Relaxed crystal structures

Ba8Sc3HfTa4O24 (Pm-3m), relaxed in r2SCAN:
{"group": "Pm-3m", "cell": {"a": 8.246}, "sites": [["Ba", "8g", 0.2523, 0.2523, 0.2523], ["Hf", "1a", 0, 0, 0], ["Sc", "3c", 0, 0.5, 0.5], ["Ta", "1b", 0.5, 0.5, 0.5], ["Ta", "3d", 0.5, 0, 0], ["O", "6e", 0.2538, 0, 0], ["O", "6f", 0.2575, 0.5, 0.5], ["O", "12h", 0.2423, 0.5, 0]]}

Ba8Lu3HfTa4O24 (Pm-3m), relaxed in r2SCAN:
{"group": "Pm-3m", "cell": {"a": 8.354}, "sites": [["Ba", "8g", 0.2503, 0.2503, 0.2503], ["Hf", "1a", 0, 0, 0], ["Lu", "3c", 0, 0.5, 0.5], ["Ta", "1b", 0.5, 0.5, 0.5], ["Ta", "3d", 0.5, 0, 0], ["O", "6e", 0.2534, 0, 0], ["O", "6f", 0.2618, 0.5, 0.5], ["O", "12h", 0.2378, 0.5, 0]]}

Ba8ScHf3Ta4O24 (Pm-3m), relaxed in r2SCAN:
{"group": "Pm-3m", "cell": {"a": 8.26}, "sites": [["Ba", "8g", 0.248, 0.248, 0.248], ["Sc", "1a", 0, 0, 0], ["Hf", "3c", 0, 0.5, 0.5], ["Ta", "1b", 0.5, 0.5, 0.5], ["Ta", "3d", 0.5, 0, 0], ["O", "6e", 0.258, 0, 0], ["O", "6f", 0.2544, 0.5, 0.5], ["O", "12h", 0.2459, 0.5, 0]]}

KBa7Hf4Ta4O24 (P-43m), relaxed in r2SCAN:
{"group": "P-43m", "cell": {"a": 8.246}, "sites": [["K", "1a", 0, 0, 0], ["Ba", "1b", 0.5, 0.5, 0.5], ["Ba", "3c", 0, 0.5, 0.5], ["Ba", "3d", 0.5, 0, 0], ["Ta", "4e", 0.249, 0.249, 0.249], ["Hf", "4e", 0.7515, 0.7515, 0.7515], ["O", "12i", 0.2525, 0.2525, 0.005], ["O", "12i", 0.2502, 0.2502, 0.4957]]}

Ba8ScHf3Ta4O24 (P3m1), relaxed in r2SCAN:
{"group": "P3m1", "cell": {"a": 5.938, "c": 19.036}, "sites": [["Ba", "1a", 0, 0, 0], ["Ba", "1b", "1/3", "2/3", 0.133], ["Ba", "1c", "2/3", "1/3", 0.2498], ["Ba", "1b", "1/3", "2/3", 0.3665], ["Ba", "1a", 0, 0, 0.5067], ["Ba", "1c", "2/3", "1/3", 0.6423], ["Ba", "1b", "1/3", "2/3", 0.7546], ["Ba", "1c", "2/3", "1/3", 0.8691], ["Sc", "1c", "2/3", "1/3", 0.0601], ["Hf", "1c", "2/3", "1/3", 0.4442], ["Hf", "1b", "1/3", "2/3", 0.5648], ["Hf", "1b", "1/3", "2/3", 0.9434], ["Ta", "1a", 0, 0, 0.1816], ["Ta", "1a", 0, 0, 0.3225], ["Ta", "1a", 0, 0, 0.6867], ["Ta", "1a", 0, 0, 0.8194], ["O", "3d", 0.4985, 0.5015, 0.0024], ["O", "3d", 0.8364, 0.1636, 0.1303], ["O", "3d", 0.1558, 0.8442, 0.2545], ["O", "3d", 0.8347, 0.1653, 0.378], ["O", "3d", 0.4997, 0.5003, 0.5026], ["O", "3d", 0.1666, 0.8334, 0.6281], ["O", "3d", 0.8393, 0.1607, 0.7522], ["O", "3d", 0.1663, 0.8337, 0.8759]]}

Ba8ScHf3Ta4O24 (P4/mmm), relaxed in r2SCAN:
{"group": "P4/mmm", "cell": {"a": 8.256, "c": 8.274}, "sites": [["Ba", "8r", 0.2482, 0.2482, 0.2462], ["Sc", "1a", 0, 0, 0], ["Ta", "2f", 0, 0.5, 0], ["Ta", "1b", 0, 0, 0.5], ["Ta", "1c", 0.5, 0.5, 0], ["Hf", "2e", 0, 0.5, 0.5], ["Hf", "1d", 0.5, 0.5, 0.5], ["O", "4l", 0.2576, 0, 0], ["O", "4n", 0.2502, 0.5, 0], ["O", "4m", 0.2446, 0, 0.5], ["O", "4o", 0.2491, 0.5, 0.5], ["O", "2g", 0, 0, 0.2581], ["O", "4i", 0, 0.5, 0.2457], ["O", "2h", 0.5, 0.5, 0.2448]]}
